Relaxed point defects in Mg2HgZnS4 (I-42m)

Each is one defect in a periodic cell, named by the atoms that it adds and removes. Nearby atoms may have rearranged, and its site needn't be the most stable one. Unless it was free, the lattice is the bulk crystal's, which may come from another functional.

One interstitial Zn atom (Hg12Mg24S48Zn13, charge +2), relaxed in r2SCAN:
97
Lattice="-8.5362 -8.5362 -5.5764 8.5362 -8.5362 -5.5764 5.6908 -5.6908 11.1527" pbc="T T T"
Mg -0.03 -14.224 -8.4
S 1.254 -15.814 -7.026
S -1.317 -12.722 -6.968
S 4.447 -12.628 -7.023
Hg 2.848 -14.217 -6.116
Zn -5.69 -11.381 -5.586
Zn -0.039 -11.354 -5.604
Hg -2.835 -8.556 -5.562
Zn 5.735 -11.341 -5.516
S -4.381 -12.68 -4.156
S 7.052 -12.702 -4.177
S 4.362 -10.032 -4.171
S -4.351 -7.017 -4.156
S 1.307 -6.999 -4.164
S 7.007 -7.029 -4.172
S 4.287 -15.682 -4.124
S 1.38 -12.781 -4.126
S -1.301 -10.078 -4.141
Zn 2.841 -14.23 -2.951
Mg 2.833 -17.219 -2.776
Mg -0.154 -14.228 -2.769
Mg 5.826 -14.233 -2.772
Mg -2.872 -11.354 -2.772
Mg 8.559 -11.38 -2.798
Mg 2.825 -11.247 -2.765
Mg -5.688 -8.557 -2.83
Mg -0.024 -8.503 -2.777
Mg 5.678 -8.522 -2.789
Mg -2.807 -5.675 -2.836
Mg 2.848 -5.708 -2.781
S 1.537 -15.53 -1.479
S 4.138 -12.932 -1.475
S 4.192 -18.634 -1.379
S 7.244 -15.584 -1.376
S -1.571 -12.865 -1.376
S -4.192 -9.829 -1.388
S 1.476 -9.816 -1.377
S 7.225 -9.846 -1.434
S -1.544 -7.179 -1.394
S 4.161 -7.217 -1.403
S 1.54 -4.157 -1.434
Hg 5.707 -17.1 0.016
Zn 8.565 -14.237 -0.008
Hg -0.04 -11.351 0.024
Zn 8.503 -8.554 0.047
Zn -2.819 -8.549 -0.032
Zn 2.817 -8.496 0
Hg 0.05 -5.681 -0.027
Hg 5.636 -5.665 0.002
Zn 2.841 -14.233 0.087
Hg 5.891 -11.179 0.24
S 1.548 -18.615 1.41
S 7.232 -18.614 1.425
S 4.174 -15.573 1.412
S -1.534 -15.526 1.41
S 9.873 -15.536 1.405
S 7.207 -12.951 1.414
S 1.501 -12.892 1.401
S 4.123 -9.857 1.411
S 9.836 -9.902 1.388
S -1.558 -9.823 1.433
S 1.521 -7.201 1.424
S 7.161 -7.224 1.394
S 1.521 -1.526 1.39
Mg 2.853 -17.077 2.805
Mg 8.541 -17.046 2.752
Mg 5.676 -14.261 2.81
Mg 0.017 -14.23 2.801
Mg 11.386 -14.232 2.799
Mg -2.832 -11.398 2.8
Mg 2.837 -11.411 2.803
Mg 8.544 -11.419 2.791
Mg 0.019 -8.547 2.797
Mg 5.645 -8.518 2.799
Mg 2.842 -5.679 2.792
S 6.987 -10.081 4.121
S 1.335 -15.757 4.172
S 7.027 -15.773 4.183
S -1.301 -12.706 4.172
S 4.365 -12.73 4.168
S 10.052 -12.721 4.172
S 1.33 -10.074 4.169
S 4.349 -7.001 4.177
S 1.316 -4.365 4.166
Hg -2.832 -14.217 5.565
Hg 8.509 -14.2 5.584
Zn 0.019 -11.392 5.582
Zn 5.676 -11.401 5.558
Zn 11.386 -11.424 5.566
Hg 2.836 -8.544 5.568
Zn 5.648 -5.677 5.579
Hg 2.859 -2.884 5.562
Hg 8.317 -8.755 5.807
S 4.397 -10.041 6.959
S 4.364 -4.366 7.005
Mg 5.675 -8.524 8.381
S 4.167 -7.207 9.76

One Zn vacancy (Hg12Mg24S48Zn11, charge -2), relaxed in r2SCAN:
95
Lattice="-8.5362 -8.5362 -5.5764 8.5362 -8.5362 -5.5764 5.6908 -5.6908 11.1527" pbc="T T T"
S -1.531 -15.539 -9.746
Mg 0.035 -14.258 -8.334
S 1.269 -15.808 -7.02
S -1.329 -12.723 -6.98
S 4.372 -12.702 -6.978
Hg 2.734 -14.342 -5.729
Zn -5.681 -11.389 -5.567
Zn 0.008 -11.428 -5.573
Zn 5.696 -11.39 -5.576
Hg 2.852 -8.553 -5.583
Hg -2.832 -8.547 -5.571
Hg 8.535 -8.535 -5.526
Hg -2.722 -14.347 -5.425
S 4.357 -15.73 -4.174
S -4.36 -12.708 -4.18
S 1.344 -12.719 -4.171
S 7.021 -12.711 -4.171
S -6.999 -10.068 -4.176
S -1.312 -10.077 -4.164
S 4.369 -10.07 -4.169
S -4.352 -7.017 -4.173
S 1.322 -7.019 -4.157
S 1.266 -18.335 -4.134
S -1.255 -15.811 -4.129
Mg 2.82 -17.097 -2.828
Mg -0.024 -14.252 -2.823
Mg 5.67 -14.223 -2.799
Mg -2.867 -11.382 -2.778
Mg 2.851 -11.409 -2.794
Mg 8.513 -11.35 -2.753
Mg 0.004 -8.551 -2.781
Mg 5.723 -8.569 -2.755
Mg -5.717 -8.511 -2.752
Mg -2.852 -5.689 -2.773
Mg 2.87 -5.704 -2.777
S 4.178 -18.591 -1.409
S 1.54 -15.535 -1.407
S 7.221 -15.53 -1.414
S -1.519 -12.897 -1.402
S 4.174 -12.905 -1.391
S -4.177 -9.872 -1.402
S 1.543 -9.859 -1.403
S 7.281 -9.796 -1.441
S -1.523 -7.227 -1.407
S 4.188 -7.202 -1.4
S 1.53 -4.17 -1.42
Hg 5.808 -11.269 -0.162
Hg 0.013 -17.074 -0.054
Zn 2.854 -19.924 -0.007
Hg 5.701 -17.067 -0.009
Zn -2.848 -14.221 0.005
Zn 2.854 -14.226 -0.003
Zn 8.537 -14.184 -0.001
Hg -0.001 -11.374 -0.008
Zn -2.887 -8.536 0.008
Zn 2.888 -8.534 0.007
Hg -0.001 -5.696 0.007
Hg 11.261 -11.263 0.14
S 7.226 -18.588 1.401
S -1.515 -15.556 1.408
S 4.169 -15.549 1.42
S 9.848 -15.543 1.413
S -4.166 -12.904 1.402
S 1.531 -12.9 1.421
S 7.201 -12.889 1.402
S 4.189 -9.871 1.405
S -1.522 -9.849 1.416
S 1.536 -7.213 1.411
Mg 8.567 -11.351 2.749
Mg 2.863 -17.096 2.799
Mg 8.543 -17.078 2.797
Mg 0 -14.226 2.787
Mg 5.709 -14.217 2.772
Mg 11.389 -14.218 2.781
Mg -2.851 -11.388 2.781
Mg 2.87 -11.367 2.777
Mg 0.003 -8.525 2.789
Mg 5.725 -8.505 2.755
Mg 2.85 -5.665 2.796
S 1.327 -15.756 4.156
S 7.002 -15.758 4.167
S -1.322 -12.705 4.168
S 4.38 -12.706 4.17
S 10.056 -12.712 4.168
S 1.326 -10.06 4.167
S 7.005 -10.072 4.172
S 4.366 -7.011 4.174
S 1.34 -4.354 4.172
Zn 0.008 -11.389 5.582
Zn 5.704 -11.378 5.582
Hg 2.843 -8.518 5.578
S 4.364 -10.064 6.993
S 10.06 -10.059 6.979
Mg 5.693 -8.533 8.365
S 4.173 -7.208 9.743

One Hg vacancy (Hg11Mg24S48Zn12, charge -2), relaxed in r2SCAN:
95
Lattice="-8.5362 -8.5362 -5.5764 8.5362 -8.5362 -5.5764 5.6908 -5.6908 11.1527" pbc="T T T"
S -1.472 -15.592 -9.811
Mg -0.04 -14.28 -8.453
S 1.313 -15.754 -7.003
S -1.297 -12.706 -7.006
S 4.368 -12.7 -6.983
Hg -2.85 -14.213 -5.612
Hg 2.835 -14.238 -5.631
Zn -0.001 -11.383 -5.585
Zn 5.75 -11.311 -5.639
S 1.318 -18.388 -4.186
S 4.366 -15.749 -4.173
S 1.319 -12.702 -4.165
S 6.998 -12.7 -4.166
S -1.324 -10.052 -4.173
S 4.365 -10.067 -4.161
S -7.062 -10.008 -4.236
S -4.37 -6.992 -4.162
S 1.327 -7.013 -4.172
Mg 8.583 -11.32 -2.876
Mg -5.754 -8.578 -2.874
Mg 5.751 -8.485 -2.876
Mg 2.844 -17.075 -2.794
Mg -0.01 -14.22 -2.792
Mg 5.694 -14.222 -2.798
Mg -2.86 -11.374 -2.793
Mg 2.848 -11.374 -2.795
Mg -0.002 -8.53 -2.794
Mg -2.849 -5.678 -2.796
Mg 2.853 -5.683 -2.785
S 4.148 -18.593 -1.42
S 1.519 -15.541 -1.416
S 7.209 -15.547 -1.408
S -1.53 -12.896 -1.407
S 4.165 -12.904 -1.406
S 1.513 -9.861 -1.404
S 7.212 -9.856 -1.431
S -4.177 -9.835 -1.428
S -1.519 -7.205 -1.411
S 4.176 -7.232 -1.427
S 1.539 -4.164 -1.413
Hg -0.016 -17.054 0.046
Hg 5.692 -17.122 -0.007
Zn 2.838 -14.224 0.007
Zn 8.552 -14.229 -0.004
Hg -0.011 -11.38 0.034
Hg 5.71 -11.358 -0.03
Zn -2.848 -8.541 -0.01
Zn 2.852 -8.527 -0.009
Zn 8.53 -8.534 -0.028
Hg -0.003 -5.64 -0.01
Zn 2.904 -19.972 0.066
Zn 2.787 -2.787 0.067
S 1.519 -18.585 1.404
S 7.236 -18.59 1.412
S -1.536 -15.53 1.42
S 4.174 -15.549 1.403
S 9.866 -15.522 1.425
S -4.177 -12.888 1.417
S 1.517 -12.914 1.42
S 7.21 -12.903 1.404
S -1.541 -9.854 1.418
S 4.159 -9.858 1.413
S 1.517 -7.213 1.403
S 7.209 -7.21 1.401
S 4.181 -4.181 1.403
Mg 2.844 -17.074 2.792
Mg 8.545 -17.069 2.782
Mg 5.688 -14.222 2.789
Mg 2.833 -11.381 2.796
Mg 8.537 -11.371 2.783
Mg -0.002 -8.54 2.788
Mg 5.683 -8.524 2.786
Mg 2.837 -5.678 2.783
Mg 11.442 -14.265 2.867
Mg -0.06 -14.179 2.87
Mg -2.801 -11.435 2.866
S 1.3 -4.359 4.149
S 1.322 -15.762 4.162
S 7.017 -15.738 4.171
S -1.368 -12.744 4.225
S 4.365 -12.704 4.175
S 10.064 -12.672 4.152
S 7.004 -10.051 4.162
S 1.336 -10.038 4.171
S 4.364 -7 4.167
Zn -0.056 -11.435 5.509
Hg 2.786 -14.223 5.576
Hg 8.592 -14.213 5.561
Zn 5.683 -11.37 5.59
Hg 2.841 -8.532 5.602
Zn 5.676 -5.677 5.602
Hg 2.857 -2.857 5.556
S 4.389 -10.043 7.002
Mg 5.648 -8.469 8.45
S 4.217 -7.156 9.806
